Relaxed structures from a DFT study of an adlayer of IrCp on Ir(111)

They can include metastable forms and reference structures, such as a clean host or a free molecule. Learned potentials proposed many of the starting structures, and made any amorphous part.

A slab (C25H25Ir155), relaxed in rev-vdW-DF2 with the first 100 atoms held:
205
Lattice="13.643 0 0 -6.8215 11.8152 0 0 0 32.5" pbc="T T F"
Ir 1.364 0.788 6
Ir 4.093 0.788 6
Ir 6.821 0.788 6
Ir 9.55 0.788 6
Ir 12.279 0.788 6
Ir 0 3.151 6
Ir 2.729 3.151 6
Ir 5.457 3.151 6
Ir 8.186 3.151 6
Ir 10.914 3.151 6
Ir -1.364 5.514 6
Ir 1.364 5.514 6
Ir 4.093 5.514 6
Ir 6.822 5.514 6
Ir 9.55 5.514 6
Ir -2.729 7.877 6
Ir 0 7.877 6
Ir 2.729 7.877 6
Ir 5.457 7.877 6
Ir 8.186 7.877 6
Ir -4.093 10.24 6
Ir -1.364 10.24 6
Ir 1.364 10.24 6
Ir 4.093 10.24 6
Ir 6.822 10.24 6
Ir 0 0 8.228
Ir 2.729 0 8.228
Ir 5.457 0 8.228
Ir 8.186 0 8.228
Ir 10.914 0 8.228
Ir -1.364 2.363 8.228
Ir 1.364 2.363 8.228
Ir 4.093 2.363 8.228
Ir 6.822 2.363 8.228
Ir 9.55 2.363 8.228
Ir -2.729 4.726 8.228
Ir 0 4.726 8.228
Ir 2.729 4.726 8.228
Ir 5.457 4.726 8.228
Ir 8.186 4.726 8.228
Ir -4.093 7.089 8.228
Ir -1.364 7.089 8.228
Ir 1.364 7.089 8.228
Ir 4.093 7.089 8.228
Ir 6.821 7.089 8.228
Ir -5.457 9.452 8.228
Ir -2.729 9.452 8.228
Ir 0 9.452 8.228
Ir 2.729 9.452 8.228
Ir 5.457 9.452 8.228
Ir 0 1.575 10.456
Ir 2.729 1.575 10.456
Ir 5.457 1.575 10.456
Ir 8.186 1.575 10.456
Ir 10.914 1.575 10.456
Ir -1.364 3.938 10.456
Ir 1.364 3.938 10.456
Ir 4.093 3.938 10.456
Ir 6.822 3.938 10.456
Ir 9.55 3.938 10.456
Ir -2.729 6.301 10.456
Ir 0 6.301 10.456
Ir 2.729 6.301 10.456
Ir 5.457 6.301 10.456
Ir 8.186 6.301 10.456
Ir -4.093 8.665 10.456
Ir -1.364 8.665 10.456
Ir 1.364 8.665 10.456
Ir 4.093 8.665 10.456
Ir 6.821 8.665 10.456
Ir -5.457 11.027 10.456
Ir -2.729 11.027 10.456
Ir 0 11.027 10.456
Ir 2.729 11.027 10.456
Ir 5.457 11.027 10.456
Ir 1.364 0.788 12.684
Ir 4.093 0.788 12.684
Ir 6.821 0.788 12.684
Ir 9.55 0.788 12.684
Ir 12.279 0.788 12.684
Ir 0 3.151 12.684
Ir 2.729 3.151 12.684
Ir 5.457 3.151 12.684
Ir 8.186 3.151 12.684
Ir 10.914 3.151 12.684
Ir -1.364 5.514 12.684
Ir 1.364 5.514 12.684
Ir 4.093 5.514 12.684
Ir 6.822 5.514 12.684
Ir 9.55 5.514 12.684
Ir -2.729 7.877 12.684
Ir 0 7.877 12.684
Ir 2.729 7.877 12.684
Ir 5.457 7.877 12.684
Ir 8.186 7.877 12.684
Ir -4.093 10.24 12.684
Ir -1.364 10.24 12.684
Ir 1.364 10.24 12.684
Ir 4.093 10.24 12.684
Ir 6.822 10.24 12.684
Ir 0.009 -0.001 14.905
Ir 2.728 0.003 14.887
Ir 5.449 0.004 14.885
Ir 8.199 0.006 14.904
Ir 10.912 0.006 14.903
Ir 1.37 2.358 14.902
Ir 4.082 2.368 14.95
Ir 6.827 2.365 14.909
Ir 9.551 2.359 14.898
Ir 12.273 2.363 14.908
Ir 0.003 4.721 14.891
Ir 2.732 4.737 14.908
Ir 5.46 4.733 14.907
Ir 8.188 4.715 14.899
Ir 10.915 4.715 14.903
Ir -1.36 7.084 14.894
Ir 1.371 7.083 14.897
Ir 4.093 7.09 14.947
Ir 6.807 7.083 14.918
Ir 9.545 7.09 14.896
Ir 0.012 9.446 14.915
Ir 2.738 9.45 14.906
Ir 5.45 9.449 14.909
Ir -2.742 9.454 14.883
Ir 8.173 9.456 14.949
Ir 10.979 1.543 17.137
Ir -0.012 1.589 17.084
Ir 5.49 1.572 17.073
Ir 1.351 3.92 17.079
Ir 6.826 3.946 17.077
Ir -1.345 3.955 17.08
Ir 4.087 3.963 17.09
Ir 9.555 4.01 17.119
Ir -2.722 6.303 17.097
Ir -0.012 6.285 17.076
Ir 8.202 6.285 17.08
Ir -4.082 8.637 17.073
Ir -1.379 8.653 17.059
Ir 1.369 8.652 17.071
Ir 6.805 8.658 17.098
Ir -2.649 10.977 17.091
Ir 0.006 11.038 17.071
Ir 2.743 11.023 17.073
Ir 5.471 11.05 17.082
Ir 8.134 1.539 17.163
Ir 2.72 1.595 17.164
Ir 2.683 6.301 17.214
Ir 5.478 6.282 17.234
Ir 4.087 8.7 17.224
Ir -5.453 11.041 17.153
Ir 9.58 2.396 19.102
Ir -3.838 11.752 19.161
H 4.74 2.645 19.371
Ir 3.997 5.544 19.377
Ir 5.413 7.845 19.384
Ir 2.678 7.94 19.369
H -0.271 8.673 19.404
H 7.622 9.89 19.374
H 2.139 3.238 19.762
H 1.502 10.684 19.765
H 8.316 7.317 19.869
C 4.366 3.434 20.018
C 0.609 8.639 20.045
C 7.081 9.195 20.012
C 2.977 3.733 20.25
C 7.475 7.845 20.318
C 1.542 9.711 20.256
H -1.549 10.343 20.318
H -2.282 4.205 20.565
C -2.447 10.859 20.645
H -3.971 9.218 20.687
H 5.38 10.459 20.741
H 11.812 1.545 20.804
C 10.611 3.444 20.77
C 5.16 4.309 20.823
H 8.699 4.628 20.78
C 1.016 7.519 20.827
C 5.907 9.507 20.767
C -3.735 10.267 20.832
C 4.275 0.443 20.93
H 5.096 1.15 20.89
C 10.845 2.034 20.89
C 9.194 3.664 20.876
H 6.246 4.323 20.853
H 0.496 6.566 20.866
C 9.582 1.386 21.104
C 8.558 2.393 21.084
H 9.42 0.321 21.241
H 7.492 2.216 21.201
C 2.913 4.776 21.214
C 2.515 9.263 21.193
C -4.645 11.316 21.21
C 2.911 0.724 21.276
C 6.567 7.335 21.285
H -5.701 11.2 21.431
C 2.203 7.904 21.539
H 2.507 1.69 21.562
C 4.256 5.148 21.558
H 2.003 5.203 21.618
C 5.585 8.346 21.55
H 3.338 9.854 21.58
H 6.619 6.352 21.739
H 4.533 5.904 22.285
H 2.741 7.293 22.256
H 4.771 8.261 22.263

A slab (C25H25Ir155), relaxed in rev-vdW-DF2 with the first 100 atoms held:
205
Lattice="13.643 0 0 -6.8215 11.8152 0 0 0 32.5" pbc="T T F"
Ir 1.364 0.788 6
Ir 4.093 0.788 6
Ir 6.821 0.788 6
Ir 9.55 0.788 6
Ir 12.279 0.788 6
Ir 0 3.151 6
Ir 2.729 3.151 6
Ir 5.457 3.151 6
Ir 8.186 3.151 6
Ir 10.914 3.151 6
Ir -1.364 5.514 6
Ir 1.364 5.514 6
Ir 4.093 5.514 6
Ir 6.822 5.514 6
Ir 9.55 5.514 6
Ir -2.729 7.877 6
Ir 0 7.877 6
Ir 2.729 7.877 6
Ir 5.457 7.877 6
Ir 8.186 7.877 6
Ir -4.093 10.24 6
Ir -1.364 10.24 6
Ir 1.364 10.24 6
Ir 4.093 10.24 6
Ir 6.822 10.24 6
Ir 0 0 8.228
Ir 2.729 0 8.228
Ir 5.457 0 8.228
Ir 8.186 0 8.228
Ir 10.914 0 8.228
Ir -1.364 2.363 8.228
Ir 1.364 2.363 8.228
Ir 4.093 2.363 8.228
Ir 6.822 2.363 8.228
Ir 9.55 2.363 8.228
Ir -2.729 4.726 8.228
Ir 0 4.726 8.228
Ir 2.729 4.726 8.228
Ir 5.457 4.726 8.228
Ir 8.186 4.726 8.228
Ir -4.093 7.089 8.228
Ir -1.364 7.089 8.228
Ir 1.364 7.089 8.228
Ir 4.093 7.089 8.228
Ir 6.821 7.089 8.228
Ir -5.457 9.452 8.228
Ir -2.729 9.452 8.228
Ir 0 9.452 8.228
Ir 2.729 9.452 8.228
Ir 5.457 9.452 8.228
Ir 0 1.575 10.456
Ir 2.729 1.575 10.456
Ir 5.457 1.575 10.456
Ir 8.186 1.575 10.456
Ir 10.914 1.575 10.456
Ir -1.364 3.938 10.456
Ir 1.364 3.938 10.456
Ir 4.093 3.938 10.456
Ir 6.822 3.938 10.456
Ir 9.55 3.938 10.456
Ir -2.729 6.301 10.456
Ir 0 6.301 10.456
Ir 2.729 6.301 10.456
Ir 5.457 6.301 10.456
Ir 8.186 6.301 10.456
Ir -4.093 8.665 10.456
Ir -1.364 8.665 10.456
Ir 1.364 8.665 10.456
Ir 4.093 8.665 10.456
Ir 6.821 8.665 10.456
Ir -5.457 11.027 10.456
Ir -2.729 11.027 10.456
Ir 0 11.027 10.456
Ir 2.729 11.027 10.456
Ir 5.457 11.027 10.456
Ir 1.364 0.788 12.684
Ir 4.093 0.788 12.684
Ir 6.821 0.788 12.684
Ir 9.55 0.788 12.684
Ir 12.279 0.788 12.684
Ir 0 3.151 12.684
Ir 2.729 3.151 12.684
Ir 5.457 3.151 12.684
Ir 8.186 3.151 12.684
Ir 10.914 3.151 12.684
Ir -1.364 5.514 12.684
Ir 1.364 5.514 12.684
Ir 4.093 5.514 12.684
Ir 6.822 5.514 12.684
Ir 9.55 5.514 12.684
Ir -2.729 7.877 12.684
Ir 0 7.877 12.684
Ir 2.729 7.877 12.684
Ir 5.457 7.877 12.684
Ir 8.186 7.877 12.684
Ir -4.093 10.24 12.684
Ir -1.364 10.24 12.684
Ir 1.364 10.24 12.684
Ir 4.093 10.24 12.684
Ir 6.822 10.24 12.684
Ir 0.007 0 14.9
Ir 2.727 -0.001 14.887
Ir 5.451 0.011 14.88
Ir 8.199 0.007 14.902
Ir 10.912 0.005 14.902
Ir 1.372 2.356 14.907
Ir 4.084 2.37 14.95
Ir 6.828 2.367 14.907
Ir 9.551 2.361 14.898
Ir 12.274 2.362 14.908
Ir 0.003 4.722 14.891
Ir 2.729 4.733 14.905
Ir 5.457 4.738 14.915
Ir 8.188 4.714 14.9
Ir 10.915 4.715 14.903
Ir -1.359 7.084 14.897
Ir 1.375 7.082 14.904
Ir 4.093 7.089 14.947
Ir 6.814 7.083 14.911
Ir 9.547 7.091 14.898
Ir 0.013 9.445 14.916
Ir 5.449 9.444 14.912
Ir -2.736 9.459 14.888
Ir 2.736 9.453 14.899
Ir 8.174 9.459 14.948
Ir 10.975 1.544 17.129
Ir -0.014 1.587 17.084
Ir 5.487 1.581 17.075
Ir 1.351 3.917 17.083
Ir 6.828 3.947 17.077
Ir -1.343 3.951 17.08
Ir 4.083 3.959 17.092
Ir 9.556 4.011 17.127
Ir -2.72 6.301 17.099
Ir -0.009 6.281 17.077
Ir 8.203 6.285 17.081
Ir -4.072 8.638 17.071
Ir -1.37 8.649 17.066
Ir 1.371 8.654 17.073
Ir 6.804 8.652 17.092
Ir -2.648 10.978 17.09
Ir -0.002 11.042 17.066
Ir 2.739 11.023 17.071
Ir 5.469 11.05 17.077
Ir 8.13 1.54 17.162
Ir 2.717 1.564 17.155
Ir 2.689 6.288 17.223
Ir 5.484 6.294 17.234
Ir 4.072 8.7 17.217
Ir -5.478 11.022 17.162
Ir 9.584 2.375 19.102
Ir -3.913 11.613 19.16
H 8.262 8.785 19.349
H 3.296 2.648 19.388
Ir 4.084 5.554 19.379
Ir 2.651 7.884 19.372
Ir 5.387 7.925 19.378
H 0.586 10.1 19.417
H 5.906 3.235 19.794
H -0.323 7.572 19.795
H 6.417 10.694 19.797
C 3.677 3.446 20.022
C 7.399 8.681 20
C 1.041 9.345 20.059
C 5.064 3.73 20.279
C 0.551 8.01 20.274
C 6.43 9.712 20.27
H -1.528 10.36 20.294
H -1.622 3.064 20.575
C -2.428 10.865 20.631
H 5.023 1.199 20.68
C 4.244 0.457 20.828
H 11.081 0.541 20.818
C 10.989 2.786 20.776
C 2.879 4.336 20.802
H 1.792 4.355 20.813
H 9.924 4.765 20.773
H 7.623 6.594 20.785
C 7.072 7.531 20.785
C 2.223 9.525 20.836
C 10.482 1.445 20.895
C 9.875 3.683 20.875
H -3.866 9.164 20.875
C -3.68 10.232 20.92
H 2.816 10.434 20.871
C 9.06 1.519 21.092
C 8.688 2.906 21.092
C 2.88 0.7 21.216
H 8.38 0.68 21.215
H 7.681 3.293 21.216
C 5.124 4.775 21.241
C 1.416 7.373 21.206
C 5.526 9.21 21.244
C -4.616 11.258 21.28
H 2.439 1.665 21.446
C 2.46 8.298 21.545
C 3.779 5.169 21.552
H 1.29 6.369 21.595
C 5.904 7.861 21.552
H -5.65 11.109 21.571
H 6.033 5.198 21.657
H 4.702 9.761 21.684
H 3.493 5.93 22.27
H 5.414 7.222 22.279
H 3.259 8.12 22.257

A slab (C25H25Ir155), relaxed in rev-vdW-DF2 with the first 100 atoms held:
205
Lattice="13.643 0 0 -6.8215 11.8152 0 0 0 32.5" pbc="T T F"
Ir 1.364 0.788 6
Ir 4.093 0.788 6
Ir 6.821 0.788 6
Ir 9.55 0.788 6
Ir 12.279 0.788 6
Ir 0 3.151 6
Ir 2.729 3.151 6
Ir 5.457 3.151 6
Ir 8.186 3.151 6
Ir 10.914 3.151 6
Ir -1.364 5.514 6
Ir 1.364 5.514 6
Ir 4.093 5.514 6
Ir 6.822 5.514 6
Ir 9.55 5.514 6
Ir -2.729 7.877 6
Ir 0 7.877 6
Ir 2.729 7.877 6
Ir 5.457 7.877 6
Ir 8.186 7.877 6
Ir -4.093 10.24 6
Ir -1.364 10.24 6
Ir 1.364 10.24 6
Ir 4.093 10.24 6
Ir 6.822 10.24 6
Ir 0 0 8.228
Ir 2.729 0 8.228
Ir 5.457 0 8.228
Ir 8.186 0 8.228
Ir 10.914 0 8.228
Ir -1.364 2.363 8.228
Ir 1.364 2.363 8.228
Ir 4.093 2.363 8.228
Ir 6.822 2.363 8.228
Ir 9.55 2.363 8.228
Ir -2.729 4.726 8.228
Ir 0 4.726 8.228
Ir 2.729 4.726 8.228
Ir 5.457 4.726 8.228
Ir 8.186 4.726 8.228
Ir -4.093 7.089 8.228
Ir -1.364 7.089 8.228
Ir 1.364 7.089 8.228
Ir 4.093 7.089 8.228
Ir 6.821 7.089 8.228
Ir -5.457 9.452 8.228
Ir -2.729 9.452 8.228
Ir 0 9.452 8.228
Ir 2.729 9.452 8.228
Ir 5.457 9.452 8.228
Ir 0 1.575 10.456
Ir 2.729 1.575 10.456
Ir 5.457 1.575 10.456
Ir 8.186 1.575 10.456
Ir 10.914 1.575 10.456
Ir -1.364 3.938 10.456
Ir 1.364 3.938 10.456
Ir 4.093 3.938 10.456
Ir 6.822 3.938 10.456
Ir 9.55 3.938 10.456
Ir -2.729 6.301 10.456
Ir 0 6.301 10.456
Ir 2.729 6.301 10.456
Ir 5.457 6.301 10.456
Ir 8.186 6.301 10.456
Ir -4.093 8.665 10.456
Ir -1.364 8.665 10.456
Ir 1.364 8.665 10.456
Ir 4.093 8.665 10.456
Ir 6.821 8.665 10.456
Ir -5.457 11.027 10.456
Ir -2.729 11.027 10.456
Ir 0 11.027 10.456
Ir 2.729 11.027 10.456
Ir 5.457 11.027 10.456
Ir 1.364 0.788 12.684
Ir 4.093 0.788 12.684
Ir 6.821 0.788 12.684
Ir 9.55 0.788 12.684
Ir 12.279 0.788 12.684
Ir 0 3.151 12.684
Ir 2.729 3.151 12.684
Ir 5.457 3.151 12.684
Ir 8.186 3.151 12.684
Ir 10.914 3.151 12.684
Ir -1.364 5.514 12.684
Ir 1.364 5.514 12.684
Ir 4.093 5.514 12.684
Ir 6.822 5.514 12.684
Ir 9.55 5.514 12.684
Ir -2.729 7.877 12.684
Ir 0 7.877 12.684
Ir 2.729 7.877 12.684
Ir 5.457 7.877 12.684
Ir 8.186 7.877 12.684
Ir -4.093 10.24 12.684
Ir -1.364 10.24 12.684
Ir 1.364 10.24 12.684
Ir 4.093 10.24 12.684
Ir 6.822 10.24 12.684
Ir 0.01 0.01 14.883
Ir 2.736 -0.001 14.887
Ir 5.456 0.011 14.92
Ir 8.172 0.004 14.898
Ir 10.909 -0.001 14.891
Ir -1.356 2.366 14.899
Ir 1.379 2.371 14.949
Ir 4.1 2.355 14.919
Ir 6.815 2.358 14.902
Ir 9.539 2.365 14.907
Ir 0.006 4.74 14.913
Ir 2.733 4.731 14.905
Ir 5.453 4.713 14.899
Ir 8.183 4.715 14.906
Ir 10.914 4.723 14.891
Ir -4.087 7.093 14.901
Ir -1.356 7.083 14.906
Ir 1.366 7.089 14.948
Ir 4.082 7.082 14.909
Ir 6.818 7.084 14.892
Ir 0.007 9.449 14.909
Ir 2.721 9.449 14.901
Ir 5.444 9.443 14.912
Ir -5.448 9.458 14.887
Ir -2.719 9.462 14.95
Ir 8.265 1.533 17.13
Ir -0.027 1.58 17.074
Ir 10.92 1.577 17.091
Ir -1.387 3.932 17.085
Ir 4.088 3.935 17.078
Ir 1.359 3.957 17.093
Ir 6.824 4.019 17.123
Ir 9.57 3.951 17.078
Ir -2.741 6.283 17.082
Ir 5.472 6.284 17.074
Ir 8.186 6.307 17.096
Ir -4.113 8.635 17.07
Ir -1.351 8.646 17.085
Ir 4.085 8.663 17.077
Ir 6.822 8.655 17.07
Ir -5.537 10.981 17.086
Ir -0.002 11.021 17.074
Ir 2.727 11.049 17.075
Ir 5.46 11.039 17.06
Ir 2.743 1.566 17.154
Ir 5.438 1.566 17.159
Ir -0.031 6.29 17.231
Ir 2.761 6.293 17.225
Ir 1.383 8.701 17.217
Ir -2.707 11.023 17.172
Ir 6.94 2.424 19.099
Ir -4.295 11.62 19.166
H 2.098 2.639 19.385
Ir 1.358 5.556 19.381
Ir 0.052 7.925 19.376
Ir 2.79 7.886 19.371
H -2.849 8.676 19.357
H 4.885 10.08 19.41
H -0.503 3.26 19.85
H 5.756 7.544 19.815
H -1.081 10.661 19.754
C 1.737 3.446 20.02
C -1.983 8.621 20.01
C 4.414 9.337 20.052
C -1.049 9.691 20.247
H 6.996 10.259 20.231
C 0.359 3.744 20.308
C 4.884 7.998 20.286
H 0.316 1.11 20.637
H 8.814 4.12 20.582
C -5.781 10.803 20.596
C 1.121 0.401 20.803
H 9.129 1.437 20.781
C 8.026 3.396 20.777
C 2.559 4.332 20.785
H 3.646 4.349 20.771
H 6.177 4.676 20.815
H -2.128 6.546 20.834
C -1.606 7.499 20.809
C 3.23 9.543 20.818
H 2.653 10.464 20.839
C 8.187 1.973 20.875
C 6.623 3.687 20.896
H -4.279 9.167 20.88
C -4.511 10.226 20.917
C 6.894 1.387 21.084
C 5.924 2.448 21.083
H 6.679 0.329 21.2
C 2.459 0.699 21.234
H 4.85 2.321 21.183
C 4.006 7.386 21.221
C -0.108 9.237 21.213
C 0.329 4.79 21.268
C -3.63 11.29 21.306
H 2.832 1.683 21.498
C 2.971 8.329 21.541
C 1.682 5.172 21.552
H 4.115 6.385 21.626
C -0.437 7.88 21.551
H 0.709 9.819 21.624
H -2.599 11.181 21.627
H -0.568 5.215 21.705
H 1.987 5.931 22.265
H 0.086 7.269 22.279
H 2.168 8.171 22.252

A slab (C25H25Ir155), relaxed in rev-vdW-DF2 with the first 100 atoms held:
205
Lattice="13.643 0 0 -6.8215 11.8152 0 0 0 32.5" pbc="T T F"
Ir 1.364 0.788 6
Ir 4.093 0.788 6
Ir 6.821 0.788 6
Ir 9.55 0.788 6
Ir 12.279 0.788 6
Ir 0 3.151 6
Ir 2.729 3.151 6
Ir 5.457 3.151 6
Ir 8.186 3.151 6
Ir 10.914 3.151 6
Ir -1.364 5.514 6
Ir 1.364 5.514 6
Ir 4.093 5.514 6
Ir 6.822 5.514 6
Ir 9.55 5.514 6
Ir -2.729 7.877 6
Ir 0 7.877 6
Ir 2.729 7.877 6
Ir 5.457 7.877 6
Ir 8.186 7.877 6
Ir -4.093 10.24 6
Ir -1.364 10.24 6
Ir 1.364 10.24 6
Ir 4.093 10.24 6
Ir 6.822 10.24 6
Ir 0 0 8.228
Ir 2.729 0 8.228
Ir 5.457 0 8.228
Ir 8.186 0 8.228
Ir 10.914 0 8.228
Ir -1.364 2.363 8.228
Ir 1.364 2.363 8.228
Ir 4.093 2.363 8.228
Ir 6.822 2.363 8.228
Ir 9.55 2.363 8.228
Ir -2.729 4.726 8.228
Ir 0 4.726 8.228
Ir 2.729 4.726 8.228
Ir 5.457 4.726 8.228
Ir 8.186 4.726 8.228
Ir -4.093 7.089 8.228
Ir -1.364 7.089 8.228
Ir 1.364 7.089 8.228
Ir 4.093 7.089 8.228
Ir 6.821 7.089 8.228
Ir -5.457 9.452 8.228
Ir -2.729 9.452 8.228
Ir 0 9.452 8.228
Ir 2.729 9.452 8.228
Ir 5.457 9.452 8.228
Ir 0 1.575 10.456
Ir 2.729 1.575 10.456
Ir 5.457 1.575 10.456
Ir 8.186 1.575 10.456
Ir 10.914 1.575 10.456
Ir -1.364 3.938 10.456
Ir 1.364 3.938 10.456
Ir 4.093 3.938 10.456
Ir 6.822 3.938 10.456
Ir 9.55 3.938 10.456
Ir -2.729 6.301 10.456
Ir 0 6.301 10.456
Ir 2.729 6.301 10.456
Ir 5.457 6.301 10.456
Ir 8.186 6.301 10.456
Ir -4.093 8.665 10.456
Ir -1.364 8.665 10.456
Ir 1.364 8.665 10.456
Ir 4.093 8.665 10.456
Ir 6.821 8.665 10.456
Ir -5.457 11.027 10.456
Ir -2.729 11.027 10.456
Ir 0 11.027 10.456
Ir 2.729 11.027 10.456
Ir 5.457 11.027 10.456
Ir 1.364 0.788 12.684
Ir 4.093 0.788 12.684
Ir 6.821 0.788 12.684
Ir 9.55 0.788 12.684
Ir 12.279 0.788 12.684
Ir 0 3.151 12.684
Ir 2.729 3.151 12.684
Ir 5.457 3.151 12.684
Ir 8.186 3.151 12.684
Ir 10.914 3.151 12.684
Ir -1.364 5.514 12.684
Ir 1.364 5.514 12.684
Ir 4.093 5.514 12.684
Ir 6.822 5.514 12.684
Ir 9.55 5.514 12.684
Ir -2.729 7.877 12.684
Ir 0 7.877 12.684
Ir 2.729 7.877 12.684
Ir 5.457 7.877 12.684
Ir 8.186 7.877 12.684
Ir -4.093 10.24 12.684
Ir -1.364 10.24 12.684
Ir 1.364 10.24 12.684
Ir 4.093 10.24 12.684
Ir 6.822 10.24 12.684
Ir -0.003 0.003 14.888
Ir 2.719 0.003 14.887
Ir 8.202 0.001 14.898
Ir 10.918 0.009 14.92
Ir 1.352 2.368 14.949
Ir 4.087 2.364 14.901
Ir 6.835 2.364 14.905
Ir 9.56 2.358 14.904
Ir 12.271 2.356 14.917
Ir 0.001 4.733 14.909
Ir 2.729 4.735 14.906
Ir 5.461 4.724 14.89
Ir 8.191 4.715 14.904
Ir 10.921 4.712 14.898
Ir -4.088 7.082 14.89
Ir -1.357 7.082 14.902
Ir 1.365 7.089 14.947
Ir 4.079 7.083 14.915
Ir 6.816 7.093 14.9
Ir -2.714 9.444 14.914
Ir 0.013 9.445 14.909
Ir 2.725 9.452 14.905
Ir 8.173 9.454 14.883
Ir -1.355 11.813 14.892
Ir 5.445 9.458 14.95
Ir 8.116 1.538 17.121
Ir 2.763 1.571 17.07
Ir 5.456 1.573 17.094
Ir -1.358 3.936 17.076
Ir 4.115 3.935 17.082
Ir 6.804 3.947 17.075
Ir 1.371 3.961 17.089
Ir 9.547 4.027 17.125
Ir -2.741 6.289 17.077
Ir 5.471 6.285 17.083
Ir 8.184 6.306 17.093
Ir 6.832 8.636 17.074
Ir -4.106 8.658 17.06
Ir -1.355 8.658 17.073
Ir 4.077 8.652 17.096
Ir -5.371 10.978 17.089
Ir -2.721 11.037 17.066
Ir 0.01 11.045 17.079
Ir 2.738 11.023 17.079
Ir -0.01 1.596 17.165
Ir 10.935 1.565 17.156
Ir -0.041 6.303 17.217
Ir 2.756 6.278 17.231
Ir 1.356 8.7 17.227
Ir 5.457 11.044 17.155
Ir 9.44 2.43 19.099
Ir -6.551 11.738 19.164
H 2.079 2.643 19.358
Ir 1.293 5.533 19.375
Ir 2.698 7.841 19.383
Ir -0.036 7.927 19.374
H -2.98 8.66 19.405
H 4.876 9.921 19.384
H -0.522 3.191 19.755
H -1.208 10.672 19.81
H 5.615 7.353 19.856
C 1.696 3.422 20.01
C -2.102 8.62 20.049
C 4.35 9.212 20.02
C 0.304 3.701 20.247
H -4.191 10.392 20.23
C 4.768 7.866 20.311
C -1.172 9.691 20.282
H 7.001 3.102 20.576
H 7.077 9.169 20.63
C -5.098 10.865 20.593
H 7.955 0.584 20.826
C 8.036 2.83 20.773
C 2.483 4.306 20.811
H 3.57 4.326 20.837
H 9.088 4.817 20.764
H -2.212 6.533 20.84
C -1.696 7.489 20.817
C 3.173 9.495 20.781
C 7.284 10.222 20.798
H 2.627 10.434 20.766
C 1.582 0.436 20.918
H 2.38 1.17 20.884
C 8.548 1.493 20.901
C 9.146 3.736 20.866
C 9.969 1.575 21.084
C 10.337 2.965 21.08
H 10.655 0.741 21.187
H 11.343 3.357 21.192
C 0.231 4.744 21.212
C -0.206 9.232 21.219
C 6.352 11.227 21.229
C 0.219 0.661 21.305
C 3.871 7.329 21.273
C -0.514 7.867 21.542
H 5.314 11.052 21.491
H -0.208 1.607 21.626
C 1.571 5.132 21.551
H -0.68 5.166 21.621
C 2.872 8.32 21.552
H 0.609 9.823 21.624
H 3.942 6.341 21.713
H 1.841 5.889 22.28
H 0.021 7.248 22.254
H 2.061 8.214 22.265
